Relaxed structures from a DFT study of Li on Al's site paired with one Al vacancy in LiAl (Fd-3m)

They can include metastable forms and reference structures, such as a clean host or a free molecule. Learned potentials proposed many of the starting structures, and made any amorphous part.

A periodic cell (Al52Li55), relaxed in r2SCAN:
107
Lattice="0 9.5155 9.5155 9.5155 0 9.5155 9.5155 9.5155 0" pbc="T T T"
Al 7.958 7.942 1.523
Li 1.496 1.557 1.629
Al 4.747 4.758 1.581
Li 3.096 3.136 3.112
Al 6.328 3.167 3.167
Al 9.453 6.396 3.204
Al 12.655 9.498 3.159
Li 6.464 6.448 3.281
Li 9.434 9.344 3.341
Li 6.425 9.413 3.268
Al 4.728 1.571 4.724
Al 1.578 4.754 4.742
Li 4.744 4.783 4.747
Al 7.965 11.168 4.728
Al 7.929 4.712 4.753
Al 4.689 7.912 4.757
Al 11.158 7.91 4.766
Li 11.055 11.114 4.751
Li 9.398 6.457 6.225
Li 6.476 9.405 6.205
Al 3.172 3.174 6.338
Li 6.329 3.152 6.337
Al 9.498 3.154 6.344
Al 6.372 6.389 6.286
Al 3.17 9.502 6.339
Al 9.473 9.483 6.289
Li 12.698 9.534 6.343
Al 6.363 12.675 6.329
Li 9.517 12.709 6.349
Al 6.347 0.018 6.351
Li 3.147 6.347 6.362
Al 0.021 6.358 6.362
Al 7.921 1.585 7.947
Al 4.779 4.77 7.912
Li 7.915 4.762 7.913
Al 11.073 4.755 7.919
Li 4.763 7.929 7.886
Li 11.096 7.942 7.9
Al 14.264 7.917 7.912
Al 4.771 11.091 7.902
Li 7.931 11.081 7.914
Al 11.094 11.088 7.921
Li 14.289 11.147 7.947
Al 7.914 14.274 7.928
Li 11.129 14.269 7.939
Al 7.925 7.937 7.956
Al 1.59 7.955 7.961
Al 6.392 3.159 9.547
Al 3.183 6.344 9.501
Li 12.69 6.343 9.508
Li 6.328 6.351 9.521
Al 9.516 6.363 9.511
Al 15.874 6.372 9.526
Al 6.332 9.514 9.519
Li 9.521 9.515 9.511
Al 12.718 9.525 9.528
Li 15.828 9.468 9.463
Li 18.988 9.507 9.483
Li 3.176 9.558 9.54
Li 6.329 12.683 9.508
Al 9.514 12.691 9.51
Li 12.721 12.676 9.532
Li 9.517 15.839 9.495
Li 9.478 3.129 9.604
Al 7.933 4.801 11.111
Li 11.084 4.769 11.1
Al 4.744 7.938 11.112
Li 7.927 7.939 11.092
Al 11.109 7.938 11.095
Li 4.745 11.099 11.109
Al 7.922 11.098 11.101
Li 11.09 11.109 11.086
Al 14.357 11.079 11.105
Li 7.92 14.287 11.12
Al 11.098 14.282 11.115
Li 14.29 14.261 11.076
Li 11.052 17.418 11.069
Li 14.336 7.952 11.188
Al 17.439 10.883 11.189
Al 9.479 3.188 12.653
Al 12.673 6.345 12.69
Al 6.344 6.36 12.685
Li 9.518 6.364 12.697
Li 6.328 9.501 12.691
Al 9.52 9.513 12.689
Li 12.695 9.537 12.67
Li 9.52 12.68 12.677
Al 12.718 12.664 12.675
Li 15.903 12.695 12.662
Li 12.709 15.851 12.681
Li 14.344 11.035 14.239
Al 7.925 7.939 14.281
Li 11.13 7.929 14.288
Li 7.914 11.111 14.251
Al 11.105 11.1 14.273
Li 11.072 14.291 14.265
Al 14.287 14.266 14.269
Li 17.468 14.266 14.272
Li 14.251 17.457 14.273
Li 9.505 9.529 15.861
Li 12.701 12.687 15.854
Al 12.691 15.837 15.864
Li 15.864 15.863 15.861
Li 11.078 11.079 17.424
Li 14.279 14.259 17.458
Li 17.487 17.464 17.479
Al 12.655 12.662 19.022

A periodic cell (Al52Li55), relaxed in r2SCAN:
107
Lattice="0 9.5155 9.5155 9.5155 0 9.5155 9.5155 9.5155 0" pbc="T T T"
Li 1.644 1.591 1.602
Al 4.718 4.762 1.567
Al 7.969 7.952 1.564
Li 6.335 6.379 3.138
Li 9.592 9.564 3.114
Li 3.088 3.219 3.196
Li 6.351 3.173 3.185
Al 3.182 6.317 3.215
Al 9.517 6.345 3.176
Al 4.733 1.578 4.734
Li 4.834 4.709 4.707
Al 7.93 4.768 4.744
Li 7.96 7.944 4.746
Al 11.11 7.94 4.732
Al 7.954 11.111 4.73
Al 1.561 4.773 4.786
Al 4.754 7.935 4.761
Li 11.12 11.067 4.764
Li 6.352 3.138 6.333
Al 3.175 3.169 6.331
Al 9.506 3.19 6.342
Li 3.181 6.337 6.332
Al 6.354 6.346 6.329
Li 6.346 9.529 6.339
Al 15.824 9.515 6.349
Li 9.506 12.67 6.34
Li 9.53 6.346 6.355
Al 3.192 9.526 6.352
Al 9.539 9.491 6.366
Li 12.692 9.484 6.363
Al 6.315 12.695 6.381
Al 7.935 1.569 7.931
Al 4.766 4.751 7.917
Li 7.937 4.756 7.9
Al 1.596 7.946 7.936
Li 4.774 7.946 7.938
Al 7.911 7.931 7.928
Li 7.914 11.057 7.943
Al 11.099 11.113 7.935
Li 14.27 11.104 7.931
Al 7.953 14.286 7.916
Li 11.084 14.255 7.919
Al 11.11 4.769 7.962
Al 14.239 7.878 7.969
Al 4.767 11.091 7.961
Li 11.219 7.777 8.06
Al 6.353 3.172 9.511
Li 6.355 6.335 9.519
Al 9.46 6.339 9.502
Al 0.044 9.545 9.509
Al 6.307 9.52 9.543
Li 9.519 9.495 9.519
Al 12.682 9.544 9.509
Li 15.836 9.485 9.517
Li 3.203 12.655 9.488
Al 9.492 12.675 9.525
Li 12.687 12.693 9.505
Li 6.357 12.764 9.455
Al 6.377 15.827 9.54
Al 12.687 15.84 9.507
Li 9.508 15.856 9.514
Li 9.532 3.162 9.552
Li 3.196 9.553 9.6
Li 11.289 4.92 10.886
Li 14.122 7.778 10.959
Al 7.928 4.752 11.111
Al 4.752 7.896 11.112
Li 7.911 7.941 11.091
Al 11.131 7.885 11.066
Al 7.882 11.096 11.078
Li 11.112 11.099 11.094
Al 14.274 11.112 11.098
Li 17.451 11.099 11.107
Al 4.768 11.306 11.141
Al 11.091 14.263 11.099
Li 14.279 14.259 11.102
Li 11.119 17.436 11.111
Li 7.895 14.231 11.18
Al 3.213 9.535 12.649
Al 9.567 3.21 12.657
Li 9.53 6.328 12.663
Li 6.296 9.527 12.659
Al 9.51 9.517 12.659
Li 12.696 9.489 12.658
Al 15.846 9.492 12.658
Li 9.505 12.652 12.681
Al 12.683 12.689 12.688
Li 15.875 12.697 12.691
Li 12.685 15.836 12.705
Al 15.855 15.844 12.683
Li 7.888 11.117 14.242
Al 7.916 7.935 14.266
Li 11.103 7.937 14.272
Al 11.103 11.098 14.275
Li 14.291 11.098 14.253
Li 11.065 14.26 14.282
Al 14.28 14.263 14.267
Li 17.458 14.261 14.276
Li 14.258 17.459 14.258
Al 12.668 15.841 15.82
Al 9.519 6.364 15.868
Li 9.502 9.516 15.853
Li 12.717 12.705 15.886
Li 15.826 15.845 15.888
Li 11.119 11.132 17.414
Li 17.449 17.466 17.457
Li 14.067 14.414 17.638

A periodic cell (Al52Li55), relaxed in r2SCAN:
107
Lattice="0 9.5155 9.5155 9.5155 0 9.5155 9.5155 9.5155 0" pbc="T T T"
Li 1.633 1.536 1.62
Al 4.824 4.739 1.612
Al 7.965 7.959 1.561
Li 3.016 3.301 3.099
Li 9.576 9.561 3.128
Al 9.513 6.342 3.178
Li 6.373 6.38 3.16
Al 6.352 9.512 3.162
Al 4.726 1.593 4.712
Li 4.809 4.724 4.681
Al 7.925 4.762 4.74
Al 4.741 7.914 4.731
Al 11.109 7.944 4.734
Al 7.955 11.12 4.729
Li 11.127 11.093 4.744
Al 1.565 4.764 4.803
Li 7.955 7.944 4.754
Al 6.324 0.016 6.334
Li 6.344 3.146 6.336
Al 3.181 3.168 6.332
Al 9.497 3.183 6.319
Li 3.185 6.343 6.341
Al 6.355 6.343 6.331
Li 9.508 6.343 6.321
Al 12.667 6.333 6.338
Al 3.188 9.519 6.344
Li 6.343 9.515 6.342
Al 9.52 9.51 6.347
Li 12.701 9.507 6.34
Li 9.497 12.67 6.344
Al 6.331 12.673 6.365
Al 7.956 1.59 7.94
Al 11.082 4.747 7.876
Al 4.763 4.75 7.918
Li 7.965 4.764 7.927
Al 1.594 7.945 7.936
Li 4.774 7.949 7.941
Al 7.939 7.91 7.942
Li 7.91 11.054 7.938
Al 11.1 11.108 7.931
Li 14.264 11.098 7.934
Al 7.941 14.289 7.915
Li 11.09 14.253 7.912
Li 11.087 7.887 7.955
Al 14.259 7.9 7.952
Al 4.75 11.106 7.975
Al 6.347 3.171 9.508
Li 12.672 3.252 9.547
Li 6.345 6.339 9.514
Al 0.044 9.541 9.507
Al 6.311 9.522 9.549
Li 9.487 9.532 9.518
Al 12.682 9.516 9.508
Li 15.864 9.514 9.503
Li 6.385 12.733 9.463
Al 9.492 12.675 9.525
Li 12.688 12.696 9.505
Al 6.344 15.832 9.54
Al 12.687 15.841 9.506
Li 9.51 15.854 9.511
Li 9.619 3.247 9.647
Al 9.554 6.286 9.55
Li 3.187 9.551 9.598
Li 12.548 6.195 9.665
Al 7.901 4.744 11.114
Al 4.749 7.897 11.11
Li 7.943 7.911 11.087
Li 14.245 7.907 11.094
Al 11.091 7.968 11.104
Al 7.882 11.106 11.087
Li 11.118 11.089 11.088
Al 14.275 11.104 11.096
Li 17.473 11.124 11.099
Al 4.748 11.309 11.144
Al 11.093 14.264 11.097
Li 14.284 14.259 11.098
Li 11.116 17.433 11.113
Li 7.883 14.236 11.175
Li 9.627 6.217 12.569
Al 12.655 6.274 12.629
Al 9.567 3.21 12.655
Al 3.212 9.522 12.654
Li 6.296 9.522 12.653
Al 9.495 9.541 12.671
Li 12.696 9.523 12.689
Li 6.36 12.682 12.704
Li 9.511 12.661 12.677
Al 12.684 12.688 12.689
Li 15.867 12.69 12.7
Li 12.69 15.837 12.702
Al 15.848 15.844 12.683
Al 7.936 7.918 14.243
Li 11.107 7.903 14.234
Li 7.881 11.13 14.233
Al 11.098 11.101 14.274
Li 14.294 11.092 14.259
Li 11.076 14.27 14.291
Al 14.278 14.265 14.28
Li 17.472 14.27 14.259
Li 14.255 17.455 14.264
Li 9.501 9.508 15.849
Al 9.521 6.361 15.869
Li 12.709 12.674 15.863
Li 15.854 15.865 15.86
Li 11.119 11.144 17.427
Li 14.214 14.275 17.494
Li 17.447 17.46 17.462
